Relaxed structures: F-43m ZnTe(110) on Fm-3m SrCl2(111)

4 cells of ZnTe(110) on 5 of SrCl2(111), with [1-10] along [1-21]; the film is strained by +1.1% and −0.9% in the plane and −0.2% along its normal. The learned potential PET-MAD placed the film on the substrate, for up to three pairs of terminations. DFT then relaxed up to 6 Å on each side of the interface, with the rest of the substrate held and the rest of the film rigid, and the same atoms of each slab alone.

The interface (50 Cl, 25 Sr, 36 Te and 36 Zn atoms), relaxed in r2SCAN+rVV10:
147
Lattice="0 8.5269 0 -12.3075 -4.2634 0 0 0 51.2" pbc="T T F"
Cl -9.844 -2.839 6.67
Cl -12.306 1.424 6.67
Cl -7.383 1.424 6.67
Cl -2.46 1.424 6.67
Cl -4.921 5.687 6.67
Sr -7.387 -1.424 7.772
Sr -9.848 2.84 7.772
Sr -4.925 2.84 7.772
Sr -0.002 2.84 7.772
Sr -2.464 7.103 7.772
Cl -9.845 0.001 8.772
Cl -4.922 0.001 8.772
Cl 0.001 0.001 8.772
Cl -7.384 4.264 8.772
Cl -2.461 4.264 8.772
Cl -7.386 -1.422 10.77
Cl -9.848 2.842 10.77
Cl -4.924 2.842 10.77
Cl -0.002 2.842 10.77
Cl -2.463 7.105 10.77
Sr -9.846 0 11.77
Sr -4.923 0 11.77
Sr 0 0 11.77
Sr -7.385 4.263 11.77
Sr -2.462 4.263 11.77
Cl -9.846 -2.842 12.775
Cl -7.385 1.421 12.775
Cl -2.462 1.421 12.775
Cl -4.923 5.685 12.775
Cl 0 5.685 12.775
Cl -9.846 0 14.784
Cl -4.923 0 14.784
Cl 0 0 14.784
Cl -7.385 4.263 14.784
Cl -2.462 4.263 14.784
Sr -9.846 -2.842 15.789
Sr -7.385 1.421 15.789
Sr -2.462 1.421 15.789
Sr -4.923 5.685 15.789
Sr 0 5.685 15.789
Cl -7.385 -1.421 16.794
Cl -9.846 2.842 16.794
Cl -4.923 2.842 16.794
Cl 0 2.842 16.794
Cl -2.462 7.106 16.794
Cl -9.846 -2.842 18.804
Cl -7.385 1.421 18.804
Cl -2.462 1.421 18.804
Cl -4.923 5.685 18.804
Cl 0 5.685 18.804
Sr -7.385 -1.421 19.809
Sr -9.846 2.842 19.809
Sr -4.923 2.842 19.809
Sr 0 2.842 19.809
Sr -2.462 7.106 19.809
Cl -2.452 4.232 20.696
Cl -9.781 -0.014 20.757
Cl -7.478 4.268 20.801
Cl -0.019 -0.003 20.872
Cl -4.86 0.061 20.932
Cl -12.225 -1.108 22.731
Cl -7.312 -1.396 22.795
Cl -4.973 3.277 22.803
Cl -9.858 2.647 22.85
Cl -2.516 6.833 22.866
Sr -2.382 4.133 23.731
Sr -7.532 4.265 23.808
Sr -0.006 8.339 23.761
Sr -4.841 -0.208 23.944
Sr -9.741 -0.069 23.866
Cl -2.4 1.342 24.081
Cl -10.042 -2.868 24.415
Cl -6.918 1.499 24.958
Cl -12.282 1.456 25.233
Cl -5.759 5.862 25.535
Te -2.769 -0.629 27.058
Te -8.884 3.696 27.124
Te -2.765 3.702 27.1
Te -8.919 -0.616 27.158
Zn -7.374 5.82 27.399
Zn -1.233 5.797 27.386
Zn -7.536 1.537 27.46
Zn -1.55 1.532 27.726
Zn -10.339 -0.577 29.329
Zn -4.139 -0.613 29.313
Te -5.686 1.532 29.307
Zn -10.286 3.691 29.315
Zn -4.2 3.705 29.323
Te -11.875 -2.723 29.371
Te -11.855 1.569 29.354
Te -5.72 5.825 29.406
Te -8.806 -0.573 31.483
Te -2.642 -0.584 31.485
Zn -7.228 1.545 31.465
Zn -1.111 1.552 31.516
Te -8.792 3.673 31.488
Te -2.649 3.685 31.472
Zn -7.277 5.818 31.52
Zn -1.097 5.814 31.491
Te -11.872 -2.713 33.634
Zn -10.324 -0.582 33.635
Zn -4.17 -0.582 33.635
Te -11.872 1.551 33.634
Te -5.719 1.551 33.634
Zn -10.324 3.681 33.635
Zn -4.17 3.681 33.635
Te -5.719 5.814 33.634
Te -8.795 -0.581 35.782
Te -2.642 -0.581 35.782
Zn -7.247 1.549 35.783
Zn -1.094 1.549 35.783
Te -8.795 3.682 35.782
Te -2.642 3.682 35.782
Zn -7.247 5.813 35.783
Zn -1.094 5.813 35.783
Te -11.872 -2.713 37.93
Zn -10.324 -0.582 37.931
Zn -4.17 -0.582 37.931
Te -11.872 1.551 37.93
Te -5.719 1.551 37.93
Zn -10.324 3.681 37.931
Zn -4.17 3.681 37.931
Te -5.719 5.814 37.93
Zn -7.259 1.555 40.049
Zn -1.106 1.555 40.049
Zn -7.259 5.819 40.049
Zn -1.106 5.819 40.049
Te -8.81 -0.575 40.091
Te -2.656 -0.575 40.091
Te -8.81 3.688 40.091
Te -2.656 3.688 40.091
Te -11.861 -2.701 42.189
Te -11.861 1.562 42.189
Te -5.707 1.562 42.189
Te -5.707 5.826 42.189
Zn -10.306 -0.57 42.297
Zn -4.153 -0.57 42.297
Zn -10.306 3.694 42.297
Zn -4.153 3.694 42.297
Zn -7.713 1.562 43.812
Zn -1.559 1.562 43.812
Zn -7.713 5.825 43.812
Zn -1.559 5.825 43.812
Te -8.95 -0.569 44.546
Te -2.796 -0.569 44.546
Te -8.95 3.695 44.546
Te -2.796 3.695 44.546

The strained slab of F-43m ZnTe(110) alone (36 Te and 36 Zn atoms), relaxed in r2SCAN+rVV10:
72
Lattice="0 8.5269 0 -12.3075 -4.2634 0 0 0 30.72" pbc="T T F"
Te -8.948 -0.571 6.599
Te -2.793 -0.569 6.597
Te -8.948 3.694 6.597
Te -2.793 3.694 6.597
Zn -7.714 1.561 7.331
Zn -1.559 1.562 7.33
Zn -7.713 5.825 7.331
Zn -1.56 5.824 7.332
Zn -10.304 -0.572 8.848
Zn -4.149 -0.571 8.846
Zn -10.304 3.691 8.847
Zn -4.15 3.692 8.846
Te -11.859 -2.704 8.954
Te -11.858 1.56 8.954
Te -5.704 1.561 8.953
Te -5.704 5.824 8.954
Te -2.652 -0.577 11.05
Te -8.806 3.687 11.05
Te -2.652 3.687 11.05
Te -8.806 -0.577 11.051
Zn -7.255 1.555 11.094
Zn -1.102 1.554 11.094
Zn -7.256 5.817 11.094
Zn -1.102 5.817 11.094
Te -11.865 -2.714 13.211
Zn -10.316 -0.584 13.212
Zn -4.163 -0.584 13.212
Te -11.865 1.549 13.211
Te -5.711 1.549 13.211
Zn -10.316 3.68 13.212
Zn -4.163 3.68 13.212
Te -5.711 5.813 13.211
Te -8.788 -0.582 15.359
Te -2.634 -0.582 15.359
Zn -7.24 1.548 15.36
Zn -1.086 1.548 15.36
Te -8.788 3.681 15.359
Te -2.634 3.681 15.359
Zn -7.24 5.811 15.36
Zn -1.086 5.811 15.36
Te -11.865 -2.714 17.507
Zn -10.316 -0.584 17.508
Zn -4.163 -0.584 17.508
Te -11.865 1.549 17.507
Te -5.711 1.549 17.507
Zn -10.316 3.68 17.508
Zn -4.163 3.68 17.508
Te -5.711 5.813 17.507
Zn -7.252 1.554 19.626
Zn -1.098 1.554 19.626
Zn -7.252 5.818 19.626
Zn -1.098 5.817 19.626
Te -8.802 -0.576 19.668
Te -2.648 -0.576 19.668
Te -8.802 3.687 19.668
Te -2.648 3.687 19.668
Te -11.853 -2.702 21.766
Te -11.853 1.561 21.766
Te -5.7 1.561 21.766
Te -5.7 5.824 21.766
Zn -10.299 -0.571 21.874
Zn -4.145 -0.571 21.874
Zn -10.299 3.692 21.874
Zn -4.145 3.692 21.874
Zn -7.705 1.561 23.389
Zn -1.551 1.561 23.389
Zn -7.705 5.824 23.389
Zn -1.551 5.824 23.389
Te -8.942 -0.57 24.123
Te -2.789 -0.57 24.123
Te -8.942 3.693 24.123
Te -2.789 3.693 24.123
